Relaxed structures: Fd-3m LaRh2(110) on Pm-3m Sr3BiN(110)

1 cell of LaRh2(110) on 1 of Sr3BiN(110), with [1-10] along [001]; the film is strained by −3.4% and −3.4% in the plane and +3.8% along its normal. The learned potential PET-MAD placed the film on the substrate, for up to three pairs of terminations. DFT then relaxed up to 6 Å on each side of the interface, with the rest of the substrate held and the rest of the film rigid, and the same atoms of each slab alone.

The interface (6 Bi, 10 La, 6 N, 20 Rh and 18 Sr atoms), relaxed in r2SCAN+rVV10:
60
Lattice="5.2091 0 0 0 7.3668 0 0 0 50.4" pbc="T T F"
Sr 2.605 2.093 7.314
Sr 0.003 7.148 8.637
N 2.601 0.215 8.706
Bi 0.001 3.574 8.845
Sr 2.607 5.397 10.373
Sr 2.605 1.712 10.722
Bi 0 0 12.4
Sr 0 3.683 12.4
N 2.605 3.683 12.4
Sr 2.605 1.842 14.241
Sr 2.605 5.525 14.241
Sr 0 0 16.083
N 2.605 0 16.083
Bi 0 3.683 16.083
Sr 2.605 1.842 17.925
Sr 2.605 5.525 17.925
Bi 0 0 19.767
Sr 0 3.683 19.767
N 2.605 3.683 19.767
Sr 2.605 1.842 21.608
Sr 2.605 5.525 21.608
Sr 5.208 0.014 23.437
Bi 5.208 3.677 23.465
N 2.603 7.35 23.47
Sr 2.603 5.469 25.214
Sr 2.602 1.801 25.315
Bi 5.206 7.361 27.096
N 2.601 3.655 27.175
Sr 5.206 3.668 27.289
Sr 2.6 5.654 28.714
La 2.6 2.1 29.066
Rh 5.204 1.563 29.521
Rh 1.273 3.825 30.833
Rh 3.923 3.826 30.834
La 5.203 6.651 31.12
Rh 5.2 1.885 32.227
Rh 2.596 5.49 32.34
La 2.595 2.501 33.319
La 5.2 4.544 33.691
Rh 1.29 7.342 33.708
Rh 3.9 7.343 33.709
Rh 5.199 1.889 35.021
Rh 2.595 5.473 35.038
La 2.594 0.955 36.441
Rh 1.296 3.685 36.44
Rh 3.896 3.688 36.438
La 5.202 6.411 36.438
Rh 5.199 1.809 37.792
Rh 2.596 5.555 37.824
La 5.195 4.663 39.2
Rh 3.898 0.001 39.304
La 2.593 2.677 39.255
Rh 1.291 7.362 39.298
Rh 5.204 1.866 40.545
Rh 2.594 5.547 40.649
Rh 1.304 3.693 41.917
Rh 3.876 3.677 41.908
La 5.194 6.147 42.231
La 2.587 1.106 42.349
Rh 5.203 1.577 43.086

The strained slab of Fd-3m LaRh2(110) alone (10 La and 20 Rh atoms), relaxed in r2SCAN+rVV10:
30
Lattice="5.2091 0 0 0 7.3668 0 0 0 26.88" pbc="T T F"
Rh 5.196 1.456 6.787
La 2.584 1.054 7.593
La 5.189 6.113 7.637
Rh 1.283 3.649 7.945
Rh 3.874 3.632 7.942
Rh 2.589 5.52 9.213
Rh 5.193 1.825 9.348
La 2.59 2.686 10.649
Rh 1.288 7.342 10.578
Rh 3.895 7.341 10.579
La 5.194 4.631 10.655
Rh 5.194 1.821 12.042
Rh 2.59 5.528 12.035
La 2.589 0.931 13.448
Rh 1.291 3.661 13.446
Rh 3.891 3.664 13.444
La 5.197 6.388 13.444
Rh 5.194 1.785 14.798
Rh 2.591 5.532 14.83
La 5.19 4.639 16.206
La 2.588 2.653 16.262
Rh 1.286 7.339 16.304
Rh 3.893 7.344 16.31
Rh 5.199 1.843 17.552
Rh 2.589 5.523 17.655
Rh 1.299 3.669 18.923
Rh 3.87 3.654 18.915
La 5.189 6.124 19.237
La 2.582 1.083 19.355
Rh 5.198 1.554 20.092

The interface (6 Bi, 10 La, 6 N, 20 Rh and 18 Sr atoms), relaxed in r2SCAN+rVV10:
60
Lattice="5.2091 0 0 0 7.3668 0 0 0 48" pbc="T T F"
Sr 2.605 2.093 6.578
Sr 0.003 7.148 7.902
N 2.601 0.215 7.971
Bi 0.001 3.574 8.109
Sr 2.607 5.397 9.638
Sr 2.605 1.712 9.987
Bi 0 0 11.664
Sr 0 3.683 11.664
N 2.605 3.683 11.664
Sr 2.605 1.842 13.506
Sr 2.605 5.525 13.506
Sr 0 0 15.348
N 2.605 0 15.348
Bi 0 3.683 15.348
Sr 2.605 1.842 17.189
Sr 2.605 5.525 17.189
Bi 0 0 19.031
Sr 0 3.683 19.031
N 2.605 3.683 19.031
Sr 2.605 1.842 20.873
Sr 2.605 5.525 20.873
Sr 0 0.048 22.702
Bi 0 3.655 22.725
N 2.605 7.33 22.72
Sr 2.604 5.404 24.348
Sr 2.604 1.753 24.748
Bi 0 0.032 26.128
N 2.605 3.695 26.542
Sr 0 3.739 26.624
Sr 2.605 6.028 27.601
Rh 2.605 3.159 28.483
Rh 0.001 6.905 28.918
La 5.208 2.158 29.772
Rh 1.286 4.819 30.091
Rh 3.918 4.819 30.089
La 2.604 0.289 30.342
Rh 2.603 2.939 31.424
Rh 5.206 6.577 31.603
La 0 3.791 32.817
Rh 1.294 1.117 32.904
Rh 3.918 1.123 32.907
La 2.604 5.668 32.924
Rh 2.606 2.944 34.319
Rh 0 6.629 34.309
La 2.608 0.146 35.71
La 0 2.056 35.714
Rh 1.302 4.789 35.71
Rh 3.912 4.786 35.713
Rh 2.598 2.903 37.096
Rh 5.204 6.668 37.102
La 2.591 5.771 38.45
La 5.2 3.794 38.457
Rh 1.337 1.077 38.603
Rh 3.941 1.132 38.592
Rh 2.617 2.96 39.921
Rh 0.006 6.611 39.913
Rh 4.19 4.569 41.213
Rh 1.585 5.006 41.208
La 0.255 2.342 41.438
La 2.861 7.25 41.41

The strained slab of Fd-3m LaRh2(110) alone (10 La and 20 Rh atoms), relaxed in r2SCAN+rVV10:
30
Lattice="5.2091 0 0 0 7.3668 0 0 0 25.6" pbc="T T F"
Rh 2.603 2.805 6.541
Rh 0 6.768 6.538
La 2.599 0.012 7.321
La 5.204 2.194 7.328
Rh 1.295 4.786 7.835
Rh 3.901 4.789 7.834
Rh 2.599 2.89 9.147
Rh 5.203 6.687 9.145
La 2.599 5.761 10.449
Rh 1.299 1.105 10.487
Rh 3.903 1.105 10.486
La 5.204 3.814 10.452
Rh 2.602 2.943 11.916
Rh 5.205 6.629 11.907
La 2.604 0.145 13.308
La 5.205 2.055 13.312
Rh 1.298 4.788 13.308
Rh 3.908 4.785 13.31
Rh 2.594 2.903 14.694
Rh 5.2 6.667 14.7
La 2.587 5.771 16.047
La 5.196 3.794 16.054
Rh 1.334 1.077 16.201
Rh 3.937 1.131 16.19
Rh 2.613 2.959 17.519
Rh 0.002 6.61 17.511
Rh 4.186 4.569 18.811
Rh 1.581 5.005 18.805
La 0.251 2.342 19.036
La 2.857 7.249 19.007

The interface (6 Bi, 10 La, 6 N, 20 Rh and 18 Sr atoms), relaxed in r2SCAN+rVV10:
60
Lattice="5.2091 0 0 0 7.3668 0 0 0 50.4" pbc="T T F"
Sr 2.605 2.093 7.389
Sr 0.003 7.148 8.713
N 2.601 0.215 8.782
Bi 0.001 3.574 8.92
Sr 2.607 5.397 10.449
Sr 2.605 1.712 10.798
Bi 0 0 12.475
Sr 0 3.683 12.475
N 2.605 3.683 12.475
Sr 2.605 1.842 14.317
Sr 2.605 5.525 14.317
Sr 0 0 16.159
N 2.605 0 16.159
Bi 0 3.683 16.159
Sr 2.605 1.842 18
Sr 2.605 5.525 18
Bi 0 0 19.842
Sr 0 3.683 19.842
N 2.605 3.683 19.842
Sr 2.605 1.842 21.684
Sr 2.605 5.525 21.684
Sr 0.006 0.024 23.526
Bi 0.006 3.662 23.546
N 2.61 7.329 23.554
Sr 2.614 5.428 25.224
Sr 2.618 1.764 25.465
Bi 0.021 0.06 27.15
N 2.619 3.614 27.309
Sr 0.025 3.679 27.414
Sr 2.642 5.774 28.625
La 2.66 2.321 29.354
Rh 4.065 4.095 30.674
Rh 1.375 4.19 30.788
La 0.093 7.112 30.92
Rh 0.156 2.165 31.937
Rh 2.805 5.968 32.051
La 2.794 2.9 33.26
Rh 1.492 0.347 33.503
La 0.195 4.938 33.516
Rh 4.1 0.343 33.554
Rh 0.197 2.249 34.837
Rh 2.788 5.818 34.802
Rh 4.096 4.059 36.248
La 0.192 6.782 36.248
La 2.793 1.325 36.252
Rh 1.496 4.055 36.251
Rh 0.189 2.215 37.645
Rh 2.795 5.897 37.655
Rh 1.488 0.372 39.083
Rh 4.095 0.377 39.087
La 2.789 3.049 39.104
La 0.184 5.063 39.103
Rh 0.19 2.171 40.423
Rh 2.793 5.944 40.42
Rh 1.489 4.06 41.714
Rh 4.09 4.053 41.711
La 2.79 1.489 42.292
La 0.187 6.62 42.291
Rh 0.187 2.086 42.991
Rh 2.797 6.033 42.994

The strained slab of Fd-3m LaRh2(110) alone (10 La and 20 Rh atoms), relaxed in r2SCAN+rVV10:
30
Lattice="5.2091 0 0 0 7.3668 0 0 0 25.6" pbc="T T F"
La 3.083 1.543 6.615
La 0.479 6.484 6.614
Rh 1.932 3.74 6.769
Rh 4.536 4.288 6.767
Rh 0.263 2.172 8.077
Rh 2.869 5.853 8.081
Rh 1.506 0.312 9.401
Rh 4.112 0.348 9.401
La 2.829 3.043 9.557
La 0.224 4.98 9.555
Rh 0.223 2.154 10.864
Rh 2.828 5.87 10.86
La 2.831 1.282 12.284
Rh 1.533 4.012 12.282
Rh 4.133 4.015 12.28
La 0.23 6.738 12.28
Rh 0.226 2.172 13.677
Rh 2.832 5.853 13.686
Rh 1.525 0.328 15.114
Rh 4.132 0.333 15.119
La 2.826 3.006 15.136
La 0.222 5.019 15.135
Rh 0.228 2.127 16.455
Rh 2.83 5.9 16.452
Rh 1.526 4.016 17.746
Rh 4.128 4.01 17.743
La 2.828 1.446 18.323
La 0.224 6.577 18.323
Rh 0.225 2.042 19.023
Rh 2.835 5.989 19.026
